Relaxed structures: CuPd(110) on HfO2(−111) (baddeleyite structure)

The metal film is strained to fit the substrate, and the learned potential PET-MAD placed it. DFT then relaxed the substrate's upper half and the film's two nearest planes, with the rest of the film rigid.

The strained film alone (28 Cu and 28 Pd atoms), relaxed in r2SCAN+rVV10:
56
Lattice="3.222 6.5133 0 -10.1822 6.5133 0 0 0 27.7732" pbc="T T F"
Cu -1.688 2.886 15.843
Cu -6.518 4.747 15.843
Pd 0.178 4.744 15.846
Cu -2.223 5.67 15.841
Cu 2.068 6.607 15.844
Cu -7.048 7.53 15.848
Pd -0.359 7.524 15.846
Cu -2.757 8.468 15.842
Pd -5.184 9.386 15.848
Cu -7.582 10.33 15.847
Pd -5.716 12.18 15.844
Pd 0.713 1.946 15.85
Pd -4.119 3.806 15.854
Pd -4.646 6.595 15.855
Cu 0.159 3.292 17.938
Cu -4.665 5.144 17.946
Cu -0.379 6.083 17.942
Cu -9.486 7.015 17.938
Pd -2.777 7.017 17.946
Cu -5.198 7.945 17.946
Cu -0.912 8.867 17.943
Cu -5.731 10.736 17.941
Pd -1.698 1.438 17.955
Pd -2.232 4.227 17.955
Pd 2.058 5.163 17.955
Pd -7.055 6.092 17.952
Pd -7.59 8.886 17.959
Pd -3.302 9.812 17.954
Pd 0.667 1.941 20.069
Cu -1.745 2.872 20.069
Pd -4.157 3.802 20.069
Cu -6.569 4.733 20.069
Pd 0.133 4.733 20.069
Cu -2.279 5.663 20.069
Pd -4.691 6.594 20.069
Cu 2.011 6.593 20.069
Cu -7.103 7.524 20.069
Pd -0.401 7.524 20.069
Cu -2.813 8.454 20.069
Pd -5.225 9.385 20.069
Cu -7.637 10.315 20.069
Pd -5.759 12.176 20.069
Pd -1.478 1.476 22.166
Cu 0.4 3.337 22.166
Pd -2.012 4.267 22.166
Cu -4.424 5.198 22.166
Pd 2.278 5.198 22.166
Pd -6.836 6.128 22.166
Cu -0.134 6.128 22.166
Cu -9.248 7.059 22.166
Pd -2.546 7.059 22.166
Cu -4.958 7.989 22.166
Pd -7.37 8.92 22.166
Cu -0.668 8.92 22.166
Pd -3.08 9.85 22.166
Cu -5.492 10.781 22.166

The substrate's slab alone (24 Hf and 48 O atoms), relaxed in r2SCAN+rVV10:
72
Lattice="3.222 6.5133 0 -10.1822 6.5133 0 0 0 27.7732" pbc="T T F"
O -8.479 8.103 5.5
O -1.777 8.103 5.5
O -2.051 2.442 5.941
O -5.531 8.955 5.941
O -3.516 5.781 6.031
O -6.996 12.294 6.031
Hf -0.054 1.502 6.378
O 0.093 3.618 6.38
Hf -3.534 8.015 6.378
O -3.387 10.131 6.38
Hf -1.897 4.388 6.647
Hf -5.377 10.902 6.647
O -7.236 5.974 6.684
O -0.534 5.974 6.684
Hf -5.298 5.097 6.925
Hf 1.404 5.097 6.925
Hf -7.126 8.026 6.936
Hf -0.423 8.026 6.936
O -3.848 3.661 7.434
O -7.328 10.174 7.434
O -5.13 7.061 7.64
O 1.572 7.061 7.64
O -9.065 7.959 7.983
O -2.363 7.959 7.983
O -1.662 4.091 8.615
O -5.142 10.605 8.615
O -5.583 4.788 8.985
O 1.119 4.788 8.985
O -6.85 8.24 9.221
O -0.148 8.24 9.221
Hf -3.614 3.913 9.527
Hf -7.094 10.426 9.527
O -3.41 5.942 9.63
O -6.89 12.456 9.63
Hf -5.354 6.828 9.787
Hf 1.348 6.828 9.787
Hf -8.824 7.497 9.957
Hf -2.122 7.497 9.957
O -0.588 1.893 10.105
O -4.068 8.407 10.105
Hf -0.399 3.931 10.23
Hf -3.879 10.444 10.23
O -7.306 6.084 10.524
O -0.604 6.084 10.524
O -8.597 9.545 10.762
O -1.895 9.545 10.762
O -2.34 3.739 11.138
O -5.82 10.252 11.138
O -5.107 6.378 11.766
O 1.595 6.378 11.766
O -9.039 7.266 12.1
O -2.337 7.266 12.1
O -0.149 4.163 12.325
O -3.629 10.677 12.325
Hf 1.307 2.723 12.814
Hf -7.043 6.307 12.821
Hf -0.341 6.307 12.821
Hf -2.173 9.236 12.814
Hf -2.098 3.433 13.105
O -6.939 8.36 13.067
O -0.237 8.36 13.067
Hf -5.578 9.947 13.105
O -4.087 4.202 13.366
Hf -3.934 6.32 13.368
Hf 2.768 6.32 13.368
O -7.567 10.716 13.366
O -0.474 2.035 13.71
O -3.954 8.548 13.71
O -1.943 5.381 13.813
O -5.423 11.894 13.813
O -5.691 6.234 14.253
O 1.012 6.234 14.253

The strained film alone (28 Cu and 28 Pd atoms), relaxed in r2SCAN+rVV10:
56
Lattice="3.222 6.5133 0 -10.1822 6.5133 0 0 0 27.7732" pbc="T T F"
Cu -1.069 0.687 16.157
Pd 0.809 2.547 16.181
Cu -1.603 3.478 16.157
Pd -4.015 4.408 16.181
Cu -6.427 5.339 16.157
Pd 0.275 5.339 16.181
Pd -8.839 6.269 16.181
Cu -2.137 6.269 16.157
Pd -4.549 7.199 16.181
Cu -6.961 8.13 16.157
Pd -0.259 8.13 16.181
Cu -2.671 9.061 16.157
Pd -5.083 9.991 16.181
Cu -7.495 10.922 16.157
Pd -1.336 2.082 18.297
Cu -3.748 3.012 18.291
Pd -6.16 3.943 18.297
Cu 0.542 3.942 18.291
Pd -1.87 4.873 18.297
Cu -4.282 5.803 18.291
Pd 2.421 5.804 18.297
Pd -6.694 6.734 18.297
Cu 0.008 6.734 18.291
Cu -9.106 7.664 18.291
Pd -2.404 7.664 18.297
Cu -4.816 8.595 18.291
Pd -7.228 9.525 18.297
Cu -5.35 11.386 18.291
Cu -1.068 0.686 20.433
Pd 0.81 2.547 20.433
Cu -1.602 3.477 20.433
Pd -4.014 4.408 20.433
Cu -6.427 5.338 20.433
Pd 0.276 5.338 20.433
Pd -8.839 6.268 20.433
Cu -2.136 6.268 20.433
Pd -4.548 7.199 20.433
Cu -6.961 8.129 20.433
Pd -0.258 8.129 20.433
Cu -2.671 9.06 20.433
Pd -5.082 9.99 20.433
Cu -7.495 10.921 20.433
Pd -1.335 2.081 22.53
Cu -3.747 3.012 22.53
Pd -6.16 3.942 22.53
Cu 0.543 3.942 22.53
Pd -1.869 4.873 22.53
Cu -4.281 5.803 22.53
Pd 2.421 5.803 22.53
Pd -6.694 6.734 22.53
Cu 0.009 6.734 22.53
Cu -9.106 7.664 22.53
Pd -2.403 7.664 22.53
Cu -4.815 8.595 22.53
Pd -7.228 9.525 22.53
Cu -5.349 11.386 22.53
